Relaxed surfaces of TiO2 (I41/amd)

Miller indices refer to the conventional cell with roughly a = 3.8 Å, c = 9.6 Å. A slab's termination, or an adsorbate's site, needn't be the most stable one. Unless it was free, the lattice is the bulk crystal's, which may come from another functional.

A (101) slab with H2O added as an adsorbate (2 H, 37 O and 18 Ti atoms), relaxed in r2SCAN with the first 18 atoms held:
57
Lattice="-5.6667 5.1507 0 -5.6667 -5.1507 0 0 0 24.0648" pbc="T T F"
O -7.567 -2.918 6.126
O -3.788 -2.919 6.126
O -5.677 2.233 6.126
O -9.453 -0.819 6.812
O -5.675 -0.819 6.809
O -1.897 -0.819 6.81
Ti -7.562 -1.333 7.025
Ti -3.785 -1.333 7.024
Ti -5.674 3.818 7.025
O -5.675 -4.506 7.508
O -7.564 0.645 7.508
O -3.787 0.646 7.507
Ti -9.457 1.037 7.519
Ti -5.679 1.038 7.518
Ti -1.902 1.038 7.518
O -7.562 -2.303 8.512
O -3.787 -2.3 8.512
O -5.676 2.849 8.512
O -9.454 0.6 9.563
O -5.674 0.602 9.57
O -1.896 0.595 9.61
Ti -5.676 2.379 10.446
Ti -7.571 -2.89 10.462
Ti -3.779 -2.802 10.474
O -5.678 -2.402 10.521
O -3.788 2.755 10.508
O -7.559 2.735 10.567
O -7.56 -0.885 11.032
O -3.787 -0.915 11.045
Ti -5.695 -0.53 11.048
Ti -9.427 -0.505 11.065
O -5.675 4.239 11.068
Ti -1.906 -0.542 11.276
O -9.467 1.249 11.977
O -5.647 1.262 11.982
O -1.919 1.281 12.022
O -9.41 -0.978 13.042
O -5.66 -0.963 13.06
O -1.939 -0.951 13.147
Ti -5.699 0.981 13.871
O -5.69 -3.88 13.996
Ti -1.933 0.744 14.042
Ti -9.431 0.868 13.989
O -7.565 1.259 13.991
O -3.794 1.23 14.086
Ti -5.704 -2.016 14.476
Ti -3.739 3.229 14.538
O -5.648 2.725 14.682
O -3.84 -2.452 14.778
O -7.556 -2.432 14.79
Ti -7.57 3.116 15.029
O -9.427 -0.313 15.416
O -5.771 -0.297 15.481
O -1.873 -0.284 15.539
H -6.406 0 16.146
O -7.528 2.254 16.645
H -8.282 1.803 17.033

A (101) slab with H2O added as an adsorbate (2 H, 37 O and 18 Ti atoms), relaxed in r2SCAN with the first 18 atoms held:
57
Lattice="-5.6667 5.1507 0 -5.6667 -5.1507 0 0 0 24.0648" pbc="T T F"
O -7.567 -2.918 6.126
O -3.788 -2.919 6.126
O -5.677 2.233 6.126
O -9.453 -0.819 6.812
O -5.675 -0.819 6.809
O -1.897 -0.819 6.81
Ti -7.562 -1.333 7.025
Ti -3.785 -1.333 7.024
Ti -5.674 3.818 7.025
O -5.675 -4.506 7.508
O -7.564 0.645 7.508
O -3.787 0.646 7.507
Ti -9.457 1.037 7.519
Ti -5.679 1.038 7.518
Ti -1.902 1.038 7.518
O -7.562 -2.303 8.512
O -3.787 -2.3 8.512
O -5.676 2.849 8.512
O -9.452 0.603 9.566
O -5.676 0.602 9.565
O -1.898 0.595 9.599
Ti -7.563 -2.828 10.48
Ti -3.784 -2.797 10.475
O -5.678 -2.393 10.519
Ti -5.677 2.356 10.473
O -3.784 2.758 10.519
O -7.564 2.746 10.555
O -7.563 -0.894 11.037
O -3.783 -0.903 11.046
O -5.678 4.247 11.048
Ti -9.446 -0.497 11.069
Ti -5.681 -0.497 11.066
Ti -1.898 -0.5 11.15
O -9.481 1.255 11.976
O -5.648 1.253 11.974
O -1.897 1.261 12.006
O -9.452 -0.976 13.046
O -5.67 -0.976 13.047
O -1.9 -0.977 13.133
Ti -9.451 0.874 13.994
Ti -5.681 0.876 13.985
O -7.567 1.275 13.956
O -5.682 -3.893 14.052
Ti -1.899 0.821 14.057
O -3.781 1.254 14.054
Ti -5.694 -1.916 14.545
Ti -3.766 3.232 14.542
Ti -7.562 3.202 14.703
O -7.565 -2.437 14.779
O -3.812 -2.449 14.784
O -5.653 2.703 14.766
O -9.407 -0.302 15.424
O -5.737 -0.294 15.423
O -1.896 -0.308 15.498
H -6.841 1.399 16.651
H -8.359 1.542 16.747
O -7.547 2.062 16.672

A (101) slab with NH3 added as an adsorbate (3 H, 1 N, 36 O and 18 Ti atoms), relaxed in r2SCAN with the first 18 atoms held:
58
Lattice="-5.6667 5.1507 0 -5.6667 -5.1507 0 0 0 24.0648" pbc="T T F"
O -7.567 -2.918 6.126
O -3.788 -2.919 6.126
O -5.677 2.233 6.126
O -9.453 -0.819 6.812
O -5.675 -0.819 6.809
O -1.897 -0.819 6.81
Ti -7.562 -1.333 7.025
Ti -3.785 -1.333 7.024
Ti -5.674 3.818 7.025
O -5.675 -4.506 7.508
O -7.564 0.645 7.508
O -3.787 0.646 7.507
Ti -9.457 1.037 7.519
Ti -5.679 1.038 7.518
Ti -1.902 1.038 7.518
O -7.562 -2.303 8.512
O -3.787 -2.3 8.512
O -5.676 2.849 8.512
O -9.451 0.605 9.573
O -5.673 0.595 9.609
O -1.9 0.599 9.563
Ti -3.786 -2.775 10.448
Ti -7.554 -2.803 10.473
Ti -5.679 2.261 10.464
O -3.786 2.745 10.522
O -7.567 2.752 10.511
O -5.669 -2.414 10.565
O -7.567 -0.915 11.039
O -5.669 4.262 11.025
O -3.784 -0.912 11.069
Ti -9.472 -0.532 11.05
Ti -1.872 -0.509 11.059
Ti -5.684 -0.539 11.266
O -1.899 1.246 11.98
O -9.429 1.258 11.99
O -5.692 1.284 12.023
O -1.84 -0.984 13.036
O -9.441 -0.974 13.059
O -5.731 -0.951 13.133
Ti -9.458 0.97 13.878
O -5.674 -3.911 14.044
Ti -5.697 0.712 14.047
Ti -1.879 0.851 13.981
O -3.796 1.254 13.991
O -7.563 1.199 14.109
Ti -3.817 3.121 14.472
Ti -7.509 3.216 14.53
O -3.744 -2.433 14.656
O -7.62 -2.466 14.755
O -5.66 2.701 14.795
Ti -5.692 -2.072 15.029
O -1.883 -0.339 15.416
O -9.527 -0.312 15.491
O -5.576 -0.318 15.541
H -10.179 0.001 16.132
N -5.702 -2.899 16.758
H -6.384 -3.595 17.034
H -5.316 -2.443 17.573

A (101) slab with NH3 added as an adsorbate (3 H, 1 N, 36 O and 18 Ti atoms), relaxed in r2SCAN with the first 18 atoms held:
58
Lattice="-5.6667 5.1507 0 -5.6667 -5.1507 0 0 0 24.0648" pbc="T T F"
O -7.567 -2.918 6.126
O -3.788 -2.919 6.126
O -5.677 2.233 6.126
O -9.453 -0.819 6.812
O -5.675 -0.819 6.809
O -1.897 -0.819 6.81
Ti -7.562 -1.333 7.025
Ti -3.785 -1.333 7.024
Ti -5.674 3.818 7.025
O -5.675 -4.506 7.508
O -7.564 0.645 7.508
O -3.787 0.646 7.507
Ti -9.457 1.037 7.519
Ti -5.679 1.038 7.518
Ti -1.902 1.038 7.518
O -7.562 -2.303 8.512
O -3.787 -2.3 8.512
O -5.676 2.849 8.512
O -9.452 0.604 9.564
O -5.675 0.594 9.596
O -1.899 0.603 9.566
Ti -7.562 -2.801 10.479
Ti -3.788 -2.799 10.477
Ti -5.675 2.318 10.478
O -7.564 2.752 10.522
O -3.787 2.752 10.52
O -5.675 -2.406 10.55
O -7.563 -0.905 11.044
O -3.788 -0.906 11.047
O -5.675 4.256 11.02
Ti -9.461 -0.501 11.061
Ti -5.675 -0.503 11.147
Ti -1.889 -0.499 11.064
O -9.438 1.247 11.98
O -1.914 1.248 11.982
O -5.675 1.259 12.003
O -9.464 -0.989 13.036
O -1.879 -0.986 13.036
O -5.678 -0.985 13.117
O -5.677 -3.906 14.011
Ti -9.448 0.846 13.995
Ti -1.902 0.842 14.006
Ti -5.674 0.786 14.055
O -7.559 1.217 14.054
O -3.792 1.221 14.053
Ti -7.541 3.203 14.521
Ti -3.81 3.206 14.524
O -3.757 -2.466 14.736
Ti -5.678 -1.987 14.684
O -7.595 -2.466 14.752
O -5.676 2.683 14.775
O -1.875 -0.351 15.424
O -9.492 -0.343 15.423
O -5.673 -0.335 15.497
H -5.272 -3.883 16.699
N -5.626 -2.932 16.763
H -6.547 -2.971 17.182
H -5.016 -2.404 17.376

A (101) slab (36 O and 18 Ti atoms), relaxed in r2SCAN with the first 18 atoms held:
54
Lattice="-5.6667 5.1507 0 -5.6667 -5.1507 0 0 0 24.0648" pbc="T T F"
O -7.567 -2.918 6.126
O -3.788 -2.919 6.126
O -5.677 2.233 6.126
O -9.453 -0.819 6.812
O -5.675 -0.819 6.809
O -1.897 -0.819 6.81
Ti -7.562 -1.333 7.025
Ti -3.785 -1.333 7.024
Ti -5.674 3.818 7.025
O -5.675 -4.506 7.508
O -7.564 0.645 7.508
O -3.787 0.646 7.507
Ti -9.457 1.037 7.519
Ti -5.679 1.038 7.518
Ti -1.902 1.038 7.518
O -7.562 -2.303 8.512
O -3.787 -2.3 8.512
O -5.676 2.849 8.512
O -9.453 0.601 9.572
O -5.675 0.6 9.572
O -1.898 0.6 9.572
Ti -7.564 -2.81 10.484
Ti -3.786 -2.81 10.484
O -5.675 -2.405 10.532
Ti -5.675 2.341 10.483
O -7.564 2.747 10.531
O -3.786 2.747 10.53
O -7.564 -0.903 11.031
O -3.786 -0.903 11.032
O -5.675 4.247 11.032
Ti -9.453 -0.496 11.079
Ti -5.675 -0.496 11.079
Ti -1.898 -0.497 11.079
O -9.453 1.243 11.99
O -5.675 1.243 11.99
O -1.897 1.243 11.99
O -9.452 -1.005 13.051
O -5.675 -1.005 13.052
O -1.897 -1.005 13.051
Ti -9.453 0.806 14.045
Ti -5.675 0.806 14.046
Ti -1.897 0.806 14.045
O -5.675 -3.951 14.055
O -7.564 1.199 14.054
O -3.786 1.199 14.054
Ti -5.675 -1.974 14.538
Ti -7.564 3.176 14.538
Ti -3.786 3.176 14.538
O -7.564 -2.488 14.754
O -3.786 -2.488 14.754
O -5.675 2.662 14.754
O -9.453 -0.388 15.437
O -5.675 -0.388 15.437
O -1.897 -0.388 15.437
